Relaxed structures from a DFT study of an N vacancy near the interface of SiO2 on GaN(1-100)

They can include metastable forms and reference structures, such as a clean host or a free molecule. Learned potentials proposed many of the starting structures, and made any amorphous part.

A periodic cell (Ga80H4N79O70Si35, charge -4, net moment 1 μB), relaxed in r2SCAN:
268
Lattice="12.7344 0 0 0 10.3688 0 -0.7418 0.9081 25.2844" pbc="T T T"
N 10.845 4.742 0.358
Ga 10.849 2.751 0.516
N 4.559 4.873 0.639
Ga 10.905 7.97 0.646
Ga 1.36 8.089 0.621
N 10.788 9.918 0.592
N 1.442 10.069 0.58
Ga 1.383 2.811 0.705
N 7.685 4.649 0.677
N 1.382 4.775 0.653
Ga 7.699 8.042 0.705
Ga 4.51 8.109 0.83
N 4.582 10.059 0.845
Ga 7.697 2.726 0.937
Ga 4.536 2.904 0.871
N 7.658 10.009 0.893
N 12.427 2.191 1.399
Ga 12.477 0.264 1.489
Ga 9.321 5.388 1.546
Ga 12.46 5.432 1.469
N 12.516 7.386 1.54
Ga 2.936 5.531 1.606
N 9.308 7.338 1.605
Ga 9.318 0.241 1.718
N 9.37 2.184 1.686
N 2.943 2.271 1.733
Ga 6.139 5.452 1.68
N 6.126 7.397 1.688
N 2.885 7.481 1.667
Ga 2.928 0.338 1.759
N 6.097 2.238 1.831
Ga 6.114 0.301 1.856
Ga 0.016 2.743 3.328
N 12.45 4.827 3.307
N 12.448 9.906 3.296
N 9.312 4.785 3.393
N 2.983 4.926 3.405
Ga 12.494 7.993 3.408
Ga 9.4 2.832 3.501
N 6.142 4.818 3.495
Ga 6.125 8.028 3.537
Ga 9.325 7.998 3.459
Ga 2.883 8.068 3.529
N 2.895 10.02 3.539
N 9.318 9.951 3.509
Ga 6.114 2.861 3.623
N 6.12 9.97 3.613
Ga 2.643 2.95 3.659
Ga 10.981 0.251 4.338
N 10.994 2.199 4.348
Ga 1.322 5.403 4.324
Ga 10.93 5.409 4.318
Ga 7.748 0.251 4.449
N 4.528 2.212 4.446
N 7.78 2.205 4.428
Ga 7.753 5.43 4.386
Ga 4.522 5.461 4.398
N 1.312 7.369 4.401
N 4.518 7.415 4.424
N 7.737 7.378 4.413
N 10.902 7.36 4.365
Ga 4.483 0.284 4.465
Ga 1.236 0.456 4.462
Ga 1.563 2.682 5.987
Ga 10.999 2.809 6.176
N 1.352 4.773 6.186
N 4.565 4.784 6.232
N 7.753 4.787 6.227
N 10.915 4.769 6.175
Ga 1.359 7.962 6.25
Ga 10.931 8.009 6.19
N 10.944 9.962 6.191
Ga 4.551 2.818 6.254
Ga 7.782 2.829 6.254
Ga 4.536 8.014 6.267
Ga 7.74 8.013 6.255
N 1.384 9.863 6.295
N 4.555 9.954 6.279
N 7.752 9.963 6.272
N -0.157 2.189 7.096
Ga 2.934 5.386 7.119
Ga 6.151 5.417 7.149
Ga 9.358 5.414 7.13
Ga 12.517 5.384 7.107
N 12.474 7.336 7.141
N 9.344 7.369 7.147
Ga -0.181 10.612 7.102
Ga 9.372 10.607 7.128
N 3.048 2.143 7.238
N 6.192 2.194 7.17
N 9.382 2.191 7.159
N 2.971 7.337 7.196
N 6.145 7.371 7.182
Ga 2.948 10.578 7.172
Ga 6.142 10.608 7.162
Ga -0.197 2.819 8.905
Ga -0.226 8.016 8.943
Ga 2.986 2.818 8.986
Ga 6.165 2.826 8.991
Ga 9.354 2.826 8.989
N -0.234 4.767 8.974
N 2.965 4.773 8.98
N 6.165 4.782 9.002
N 9.342 4.778 8.988
Ga 2.958 7.993 9.036
Ga 6.127 8.003 9.024
Ga 9.351 8.011 8.97
N 2.977 9.936 9.02
N -0.223 9.965 8.957
N 6.148 9.955 8.998
N 9.345 9.967 8.976
N 1.37 2.168 9.849
N 4.594 2.16 9.913
N 10.945 2.195 9.912
Ga 1.361 5.437 9.867
Ga 4.549 5.43 9.894
Ga 7.762 5.398 9.928
Ga 10.932 5.404 9.914
N 1.322 7.371 9.891
N 7.76 7.353 9.886
N 10.937 7.358 9.916
Ga 1.373 10.574 9.886
Ga 4.553 10.566 9.936
Ga 7.74 10.616 9.87
Ga 10.951 10.609 9.869
N 7.754 2.205 9.957
N 4.553 7.376 10.028
Ga 1.384 2.862 11.611
Ga 4.553 2.839 11.682
Ga 10.95 2.845 11.73
N 1.377 4.824 11.701
N 4.566 4.787 11.706
Ga 7.787 8.025 11.669
Ga 10.985 7.998 11.723
N 1.371 9.94 11.708
N 10.957 9.948 11.693
N 7.736 9.975 11.687
Ga 7.716 2.832 11.807
N 7.785 4.774 11.808
N 10.908 4.792 11.786
Ga 1.45 7.974 11.799
N 4.552 9.932 11.775
Ga 4.543 7.984 11.946
N 2.941 2.192 12.524
N -0.17 2.137 12.598
N 9.351 2.149 12.628
Ga -0.189 10.526 12.649
Ga 9.351 10.585 12.562
Ga -0.193 5.366 12.708
Ga 6.143 5.388 12.67
Ga 2.988 5.476 12.7
N 6.316 7.333 12.709
N 9.37 7.423 12.653
Ga 6.146 10.53 12.688
Ga 2.94 10.559 12.709
N 6.102 2.134 12.758
Ga 9.354 5.441 12.784
N -0.232 7.315 12.85
N 3.47 7.217 13.404
H 9.397 2.424 13.61
Si 2.859 2.842 14.146
Si 0.02 2.753 14.211
O -0.225 4.334 14.235
O 2.796 4.421 14.153
O 5.964 4.417 14.216
Si 9.348 8.196 14.246
O -0.176 9.611 14.25
O 6.214 9.557 14.245
O 9.314 9.794 14.184
H 2.862 10.231 14.195
Si 5.73 2.843 14.333
Si 6.518 7.985 14.341
Si 12.25 8.054 14.447
O 9.4 5 14.581
O 1.475 2.272 14.788
O 4.243 2.362 14.832
O 10.718 7.731 14.948
O 11.632 1.927 15.047
O 7.996 7.652 14.952
Si 3.909 7.355 15.056
O 5.516 7.132 15.271
O 6.623 2.17 15.476
O 0.3 7.354 15.695
O 3.769 8.836 15.799
O 3.15 6.302 16.032
Si 9.32 4.711 16.149
Si 11.349 2.306 16.576
O 10.34 3.534 16.6
O 7.865 4.157 16.586
Si 7.232 2.714 16.851
O 8.236 1.504 17.15
O 9.614 5.886 17.222
O 0.002 2.753 17.269
Si 0.193 7.54 17.308
O 10.771 1.042 17.41
Si 3.959 9.144 17.37
O 0.476 9.121 17.543
Si 2.911 6.391 17.62
O 2.859 10.292 17.724
O 1.328 6.558 17.932
O 6.258 2.904 18.118
O 11.562 7.231 18.112
O 3.681 7.726 18.133
O 5.35 9.636 18.068
Si 9.36 1.125 18.198
O 3.515 5.105 18.387
Si 1.466 9.966 18.483
Si 10.165 6.558 18.572
Si 0.431 2.492 18.799
O 8.994 10.103 18.853
O 0.779 0.939 19.021
O 1.69 3.404 19.088
O 9.018 7.583 19.067
O 9.434 2.315 19.296
O 4.166 2.757 19.535
Si 3.115 3.972 19.473
Si 5.759 2.521 19.596
O 1.826 9.008 19.707
Si 5.664 9.814 19.67
O 11.987 2.952 19.785
Si 8.589 8.916 19.847
O 6.078 0.984 19.938
O 10.432 5.64 19.905
O 6.976 8.936 20.092
Si 10.601 2.435 20.421
O 4.333 9.494 20.559
O 6.446 3.401 20.768
O 10.865 0.931 20.913
O 3.038 4.598 20.949
O 3.248 7.175 20.91
Si 2.91 8.738 20.859
O 8.136 5.375 21.104
O 5.405 5.755 21.221
O 9.463 9.085 21.207
Si 9.742 5.135 21.302
O 10.085 3.552 21.455
Si 6.684 4.798 21.552
Si 3.815 5.848 21.59
O 12.08 9.035 21.758
Si 10.726 9.942 21.792
O 2.074 9.153 22.16
O 10.315 5.832 22.668
Si 0.59 9.333 22.806
O 0.323 10.922 23.093
O 6.722 4.693 23.159
O 3.413 5.825 23.154
O 10.501 10.485 23.273
O 2.621 0.923 23.83
O 8.14 11.032 23.778
O 8.227 6.649 23.879
O 5.377 11.113 23.882
Si 9.833 6.52 24.089
O 5.593 6.815 24.055
O 0.532 8.465 24.149
Si 9.667 1.06 24.258
Si 1.091 1.333 24.274
O 9.944 2.635 24.259
O 0.818 2.901 24.338
Si 6.877 5.886 24.251
O 10.377 7.993 24.317
Si 4.015 6.655 24.405
Si 6.816 1.188 24.544
Si 3.995 1.351 24.535
O 3.486 8.149 24.522
H 6.964 8.738 24.479
O 6.921 2.761 24.648
O 4.045 2.947 24.574
H 0.67 6.018 24.972

A periodic cell (Ga80H4N79O70Si35, charge -3), relaxed in r2SCAN:
268
Lattice="12.7344 0 0 0 10.3688 0 -0.7418 0.9081 25.2844" pbc="T T T"
N 10.913 4.702 0.411
N 4.596 4.817 0.618
Ga 1.414 8.024 0.62
N 1.492 10.015 0.594
Ga 10.973 2.731 0.687
N 7.731 4.6 0.687
N 1.401 4.713 0.679
Ga 10.959 7.94 0.668
Ga 7.761 8.007 0.69
N 10.885 9.895 0.658
Ga 1.418 2.764 0.758
Ga 4.623 2.858 0.803
Ga 4.564 8.031 0.806
N 4.672 9.985 0.783
Ga 7.764 2.687 0.95
N 7.733 9.978 0.881
Ga 12.501 5.418 1.494
Ga 12.564 0.255 1.56
Ga 2.974 5.402 1.629
Ga 9.356 5.358 1.56
N 9.36 7.307 1.617
N 2.94 7.351 1.644
N 12.57 7.376 1.579
Ga 3.039 0.24 1.683
Ga 9.375 0.205 1.739
N 9.426 2.149 1.732
N 3.036 2.188 1.651
N 12.559 2.202 1.717
Ga 6.181 5.406 1.664
N 6.184 7.349 1.669
Ga 6.177 0.239 1.832
N 6.147 2.18 1.818
N 12.48 4.833 3.344
N 2.944 4.686 3.449
N 9.344 4.767 3.416
Ga 12.561 8.012 3.435
N 3.091 9.843 3.431
N 12.576 9.97 3.393
Ga 9.369 2.814 3.535
N 6.157 4.772 3.485
Ga 2.978 7.944 3.486
Ga 6.167 7.963 3.524
Ga 9.363 7.965 3.469
N 9.376 9.914 3.524
Ga 2.873 2.599 3.576
Ga 6.156 2.825 3.602
N 6.195 9.909 3.593
Ga 12.593 2.869 3.726
Ga 1.517 0.368 4.265
Ga 1.35 5.406 4.348
Ga 4.579 0.2 4.442
Ga 10.999 0.218 4.386
N 7.774 2.171 4.448
N 10.894 2.153 4.448
Ga 4.522 5.364 4.395
Ga 7.764 5.405 4.394
Ga 10.94 5.429 4.356
N 4.566 7.314 4.422
N 7.777 7.347 4.416
N 1.379 7.36 4.395
N 10.965 7.377 4.387
Ga 7.793 0.216 4.455
N 4.59 2.148 4.453
Ga 1.161 2.914 6.008
N 1.363 9.999 6.146
N 4.544 4.772 6.245
N 7.746 4.773 6.234
N 10.917 4.786 6.209
N 1.351 4.872 6.226
Ga 1.37 8.037 6.217
Ga 10.945 8.017 6.232
N 10.938 9.961 6.229
Ga 4.501 2.818 6.25
Ga 7.732 2.818 6.271
Ga 10.898 2.82 6.259
Ga 4.541 8 6.254
Ga 7.75 8.001 6.255
N 4.54 9.95 6.267
N 7.752 9.951 6.278
N 2.837 2.221 7.045
Ga 2.915 0.267 7.111
Ga 2.939 5.444 7.136
Ga 6.144 5.415 7.144
Ga -0.2 10.618 7.126
N 6.124 2.187 7.166
N 9.309 2.188 7.205
N 12.461 2.188 7.19
Ga 9.34 5.417 7.154
Ga 12.499 5.453 7.153
N -0.207 7.404 7.192
N 2.949 7.398 7.193
N 6.144 7.367 7.167
N 9.355 7.369 7.16
Ga 6.134 10.601 7.153
Ga 9.354 10.605 7.157
Ga 2.903 2.84 8.886
Ga -0.251 2.843 8.98
Ga 6.135 2.84 8.982
Ga 9.314 2.835 9.029
N -0.244 4.801 9.002
N 2.937 4.796 8.973
N 6.153 4.793 8.998
N 9.333 4.786 9.008
Ga -0.192 8.03 9.038
Ga 2.942 8.039 9.036
Ga 6.127 8.014 8.998
Ga 9.355 8.018 8.984
N -0.218 9.974 8.98
N 2.937 9.986 8.966
N 6.13 9.964 8.986
N 9.337 9.972 8.998
N 4.516 2.191 9.834
N 1.349 2.184 9.855
Ga 4.535 5.444 9.866
Ga 7.747 5.409 9.932
Ga 10.912 5.419 9.949
Ga 1.353 5.465 9.897
N 7.75 7.361 9.871
Ga 1.364 10.591 9.915
Ga 4.525 10.601 9.884
Ga 7.72 10.627 9.87
Ga 10.936 10.618 9.896
N 7.708 2.213 9.965
N 10.904 2.205 9.961
N 4.533 7.396 9.983
N 10.94 7.373 9.953
N 1.386 7.408 10.07
Ga 1.36 2.881 11.617
Ga 4.522 2.854 11.629
Ga 7.758 8.04 11.646
N 1.341 4.842 11.722
N 4.545 4.811 11.682
N 4.515 9.97 11.722
N 7.705 9.985 11.683
N 10.934 9.962 11.728
Ga 7.69 2.843 11.809
Ga 10.918 2.857 11.779
N 7.771 4.787 11.812
N 10.887 4.806 11.819
Ga 4.551 8.03 11.84
Ga 10.944 8.014 11.762
N 1.371 9.945 11.757
Ga 1.403 8.016 11.99
N 2.931 2.239 12.523
N -0.178 2.155 12.62
Ga 2.964 5.436 12.647
Ga 6.126 5.386 12.648
N 6.237 7.345 12.634
Ga 9.31 10.595 12.585
N 6.06 2.15 12.724
N 9.313 2.159 12.659
Ga -0.229 5.378 12.747
N 9.31 7.435 12.668
Ga -0.215 10.55 12.684
Ga 2.944 10.622 12.706
Ga 6.112 10.554 12.655
Ga 9.326 5.451 12.809
N -0.26 7.332 12.92
N 3.113 7.38 13.16
H 9.335 2.431 13.643
Si 0.025 2.773 14.236
Si 2.877 2.879 14.153
O 5.974 4.425 14.2
O 2.865 4.466 14.158
O 6.085 9.56 14.204
O 9.17 9.798 14.201
H 2.882 10.31 14.191
Si 5.732 2.851 14.314
O -0.211 4.354 14.271
Si 6.372 7.987 14.267
Si 9.217 8.201 14.261
O -0.238 9.632 14.285
Si 12.141 8.087 14.507
O 9.45 5.048 14.609
O 1.494 2.319 14.797
O 4.252 2.376 14.838
Si 3.644 7.485 14.9
O 7.831 7.633 14.918
O 5.23 7.112 15.013
O 10.599 7.774 14.971
O 11.64 1.94 15.066
O 6.661 2.169 15.425
O 3.665 8.924 15.716
O 0.165 7.394 15.761
O 2.875 6.449 15.883
Si 9.353 4.729 16.172
O 7.897 4.151 16.549
Si 11.362 2.312 16.6
O 10.378 3.561 16.634
Si 7.251 2.714 16.812
O 8.228 1.493 17.156
O 0.03 2.724 17.28
O 9.608 5.895 17.267
Si 3.905 9.171 17.306
O 10.767 1.053 17.424
Si 0.106 7.602 17.371
Si 2.797 6.429 17.502
O 0.418 9.18 17.579
O 2.819 10.315 17.703
O 1.25 6.604 17.952
O 3.637 7.723 18.007
O 5.306 9.631 18.011
O 6.259 2.952 18.052
Si 9.351 1.105 18.206
O 3.425 5.108 18.192
O 11.491 7.313 18.198
Si 1.447 9.996 18.503
Si 10.129 6.56 18.635
Si 0.426 2.509 18.825
O 9.024 10.056 18.829
O 0.808 0.97 19.091
O 1.645 3.466 19.129
O 8.958 7.541 19.158
O 9.402 2.27 19.332
O 4.147 2.807 19.411
Si 3.103 4.029 19.365
Si 5.737 2.566 19.519
Si 5.639 9.854 19.609
O 1.831 9.002 19.692
O 6.054 1.027 19.844
O 11.945 2.953 19.771
O 10.449 5.617 19.937
Si 8.567 8.924 19.87
O 6.949 8.991 20.068
Si 10.586 2.409 20.436
O 4.315 9.567 20.518
O 6.411 3.432 20.713
O 3.12 4.676 20.832
Si 2.922 8.773 20.844
O 10.883 0.92 20.945
O 3.323 7.229 20.897
O 8.173 5.348 21.138
O 5.48 5.818 21.199
O 9.434 9.117 21.238
Si 9.774 5.103 21.335
O 10.085 3.514 21.491
Si 6.702 4.796 21.535
Si 3.886 5.889 21.54
O 12.079 9.012 21.766
Si 10.731 9.931 21.817
O 2.081 9.151 22.151
O 10.374 5.787 22.698
Si 0.599 9.307 22.802
O 6.706 4.661 23.145
O 3.485 5.796 23.105
O 0.355 10.896 23.101
O 10.578 10.463 23.319
O 2.657 0.927 23.826
O 5.479 11.09 23.845
O 8.268 11.072 23.811
O 8.284 6.566 23.907
Si 9.89 6.462 24.12
O 5.646 6.79 24.091
O 0.553 8.433 24.145
Si 9.794 1.062 24.323
Si 1.119 1.298 24.282
Si 6.914 5.829 24.254
O 10.158 2.623 24.415
O 0.771 2.852 24.395
Si 4.057 6.612 24.379
O 10.418 7.942 24.354
Si 6.905 1.178 24.537
Si 4.075 1.303 24.484
O 4.14 2.899 24.521
O 3.517 8.103 24.49
H 7.064 8.715 24.462
O 7.005 2.751 24.652
H 0.703 5.943 24.994

A periodic cell (Ga80H4N79O70Si35, charge -2, net moment 1 μB), relaxed in r2SCAN:
268
Lattice="12.7344 0 0 0 10.3688 0 -0.7418 0.9081 25.2844" pbc="T T T"
N 10.913 4.701 0.421
N 4.593 4.812 0.625
Ga 1.416 8.019 0.62
N 1.493 10.01 0.603
Ga 10.973 2.73 0.69
N 7.732 4.596 0.696
N 1.398 4.712 0.685
Ga 10.96 7.94 0.669
Ga 7.762 8.004 0.693
N 10.89 9.895 0.667
Ga 1.417 2.762 0.759
Ga 4.625 2.853 0.803
Ga 4.566 8.022 0.807
N 4.674 9.976 0.789
N 7.735 9.974 0.889
Ga 7.764 2.683 0.952
Ga 12.498 5.422 1.493
Ga 12.567 0.255 1.562
Ga 2.972 5.393 1.632
Ga 9.356 5.357 1.56
N 9.362 7.306 1.625
N 12.571 7.38 1.588
Ga 3.042 0.233 1.679
Ga 9.377 0.205 1.739
N 9.427 2.148 1.739
N 3.036 2.182 1.652
N 12.561 2.203 1.728
Ga 6.182 5.401 1.662
N 2.942 7.341 1.653
N 6.185 7.344 1.675
Ga 6.178 0.234 1.833
N 6.146 2.175 1.824
N 12.477 4.842 3.348
N 9.344 4.769 3.423
Ga 12.566 8.017 3.439
N 3.098 9.839 3.433
N 12.588 9.98 3.405
Ga 9.37 2.815 3.536
N 2.937 4.672 3.458
N 6.155 4.77 3.489
Ga 2.981 7.941 3.487
Ga 6.168 7.96 3.525
Ga 9.364 7.967 3.471
N 9.38 9.917 3.53
Ga 2.877 2.582 3.566
Ga 6.155 2.823 3.602
N 6.198 9.907 3.599
Ga 12.583 2.885 3.715
Ga 1.536 0.361 4.267
Ga 4.584 0.199 4.443
Ga 11.002 0.221 4.389
Ga 1.347 5.408 4.35
Ga 4.52 5.359 4.398
Ga 7.762 5.406 4.395
Ga 10.938 5.436 4.358
N 4.566 7.309 4.428
N 7.778 7.348 4.422
N 1.381 7.361 4.401
N 10.969 7.384 4.394
Ga 7.796 0.216 4.455
N 4.587 2.148 4.457
N 7.775 2.172 4.452
N 10.9 2.159 4.452
Ga 1.154 2.917 6.018
N 1.364 10.003 6.149
N 7.746 4.776 6.237
N 10.917 4.792 6.212
N 1.349 4.873 6.229
Ga 1.372 8.041 6.219
Ga 10.947 8.022 6.236
N 10.94 9.966 6.233
Ga 4.501 2.82 6.253
Ga 7.732 2.821 6.272
Ga 10.897 2.826 6.261
N 4.543 4.774 6.251
Ga 4.541 8.001 6.255
Ga 7.751 8.003 6.257
N 4.54 9.951 6.27
N 7.753 9.954 6.28
N 2.836 2.225 7.047
Ga 2.916 0.271 7.112
Ga 2.938 5.446 7.138
Ga 6.145 5.418 7.145
Ga -0.199 10.62 7.129
N 6.124 2.189 7.166
N 9.31 2.192 7.207
N 12.458 2.191 7.194
Ga 9.34 5.421 7.155
Ga 12.499 5.458 7.155
N -0.205 7.409 7.199
N 2.948 7.401 7.196
N 6.144 7.369 7.169
N 9.356 7.373 7.162
Ga 6.135 10.603 7.153
Ga 9.355 10.609 7.158
Ga 2.902 2.845 8.889
Ga -0.251 2.847 8.983
Ga 6.135 2.843 8.982
Ga 9.315 2.839 9.03
N -0.243 4.806 9.003
N 2.936 4.801 8.974
N 6.153 4.796 8.998
N 9.334 4.79 9.008
Ga -0.191 8.034 9.044
Ga 2.942 8.044 9.037
Ga 6.128 8.018 8.999
Ga 9.357 8.022 8.985
N -0.216 9.978 8.983
N 2.936 9.991 8.966
N 6.13 9.968 8.986
N 9.339 9.976 8.998
N 4.516 2.196 9.833
N 1.348 2.19 9.857
Ga 4.536 5.446 9.866
Ga 7.748 5.412 9.933
Ga 1.354 5.468 9.899
N 7.75 7.364 9.867
Ga 1.364 10.596 9.918
Ga 4.525 10.606 9.883
Ga 7.72 10.63 9.87
Ga 10.936 10.621 9.899
N 7.709 2.216 9.962
N 10.904 2.21 9.961
Ga 10.912 5.423 9.951
N 4.532 7.399 9.979
N 10.941 7.377 9.953
N 1.39 7.412 10.075
Ga 1.361 2.884 11.622
Ga 4.522 2.856 11.631
Ga 7.758 8.043 11.643
N 1.343 4.846 11.721
N 4.545 4.813 11.679
N 4.513 9.972 11.718
N 7.706 9.987 11.678
N 10.934 9.965 11.727
Ga 7.691 2.845 11.809
Ga 10.918 2.86 11.782
N 7.771 4.788 11.808
N 10.889 4.809 11.816
Ga 4.556 8.034 11.835
Ga 10.943 8.017 11.765
N 1.371 9.947 11.755
Ga 1.399 8.023 11.996
N 2.932 2.24 12.52
N -0.178 2.159 12.618
Ga 2.966 5.431 12.648
Ga 6.127 5.387 12.648
N 6.235 7.346 12.621
Ga 9.31 10.596 12.586
N 6.061 2.152 12.715
N 9.313 2.16 12.656
Ga -0.229 5.381 12.749
N 9.308 7.435 12.661
Ga -0.216 10.556 12.685
Ga 2.945 10.625 12.707
Ga 6.113 10.556 12.653
Ga 9.327 5.452 12.811
N -0.258 7.336 12.915
N 3.099 7.382 13.133
H 9.335 2.431 13.641
Si 0.025 2.775 14.239
Si 2.88 2.877 14.155
O 5.977 4.422 14.192
O 2.871 4.465 14.157
O 6.079 9.557 14.193
O 9.16 9.796 14.197
H 2.879 10.303 14.189
Si 5.737 2.848 14.313
O -0.204 4.356 14.266
Si 6.364 7.984 14.258
Si 9.211 8.2 14.258
O -0.239 9.633 14.278
Si 12.139 8.091 14.509
O 9.459 5.052 14.603
O 1.495 2.317 14.791
O 4.256 2.371 14.83
Si 3.63 7.489 14.889
O 7.822 7.626 14.905
O 5.213 7.103 14.98
O 10.595 7.773 14.959
O 11.639 1.942 15.062
O 6.667 2.161 15.416
O 3.666 8.925 15.701
O 0.16 7.397 15.758
O 2.856 6.454 15.863
Si 9.357 4.729 16.169
O 7.9 4.142 16.526
Si 11.365 2.312 16.602
O 10.388 3.567 16.628
Si 7.258 2.708 16.807
O 8.234 1.488 17.148
O 0.038 2.719 17.273
O 9.598 5.896 17.265
Si 3.9 9.171 17.298
O 10.769 1.053 17.422
Si 0.099 7.602 17.372
Si 2.788 6.426 17.488
O 0.41 9.179 17.579
O 2.81 10.31 17.688
O 1.244 6.6 17.943
O 6.268 2.954 18.045
O 3.633 7.718 17.987
O 5.3 9.631 18.004
Si 9.352 1.1 18.205
O 3.417 5.103 18.169
O 11.483 7.309 18.192
Si 1.443 9.994 18.5
Si 10.123 6.557 18.636
Si 0.428 2.508 18.823
O 9.028 10.049 18.825
O 0.81 0.969 19.09
O 1.642 3.468 19.133
O 8.953 7.536 19.162
O 9.399 2.264 19.333
O 4.148 2.809 19.393
Si 3.104 4.03 19.353
Si 5.738 2.569 19.511
Si 5.636 9.857 19.603
O 1.832 8.998 19.686
O 6.054 1.029 19.835
O 11.94 2.95 19.761
O 10.448 5.614 19.937
Si 8.564 8.923 19.869
O 6.945 8.994 20.062
Si 10.586 2.406 20.434
O 4.312 9.573 20.513
O 6.405 3.437 20.71
O 3.132 4.681 20.818
Si 2.921 8.776 20.841
O 3.326 7.234 20.903
O 10.885 0.92 20.951
O 8.175 5.346 21.146
O 5.487 5.827 21.209
O 9.429 9.118 21.239
Si 9.776 5.099 21.335
O 10.088 3.511 21.492
Si 6.702 4.797 21.536
Si 3.891 5.891 21.536
O 12.075 9.007 21.772
Si 10.729 9.929 21.817
O 2.079 9.154 22.15
O 10.373 5.782 22.705
Si 0.597 9.302 22.802
O 6.707 4.66 23.149
O 3.489 5.789 23.105
O 0.351 10.891 23.11
O 10.577 10.456 23.324
O 2.655 0.919 23.836
O 8.271 11.068 23.824
O 8.285 6.568 23.923
O 5.481 11.081 23.854
Si 9.891 6.459 24.121
O 5.645 6.789 24.11
O 0.556 8.429 24.149
Si 9.799 1.058 24.326
Si 1.117 1.293 24.284
Si 6.914 5.826 24.256
O 10.163 2.619 24.425
O 0.768 2.847 24.404
Si 4.054 6.605 24.378
O 10.426 7.935 24.365
Si 6.906 1.173 24.541
Si 4.076 1.294 24.486
O 4.142 2.89 24.527
O 3.51 8.094 24.497
H 7.067 8.711 24.466
O 7.004 2.747 24.658
H 0.703 5.941 25
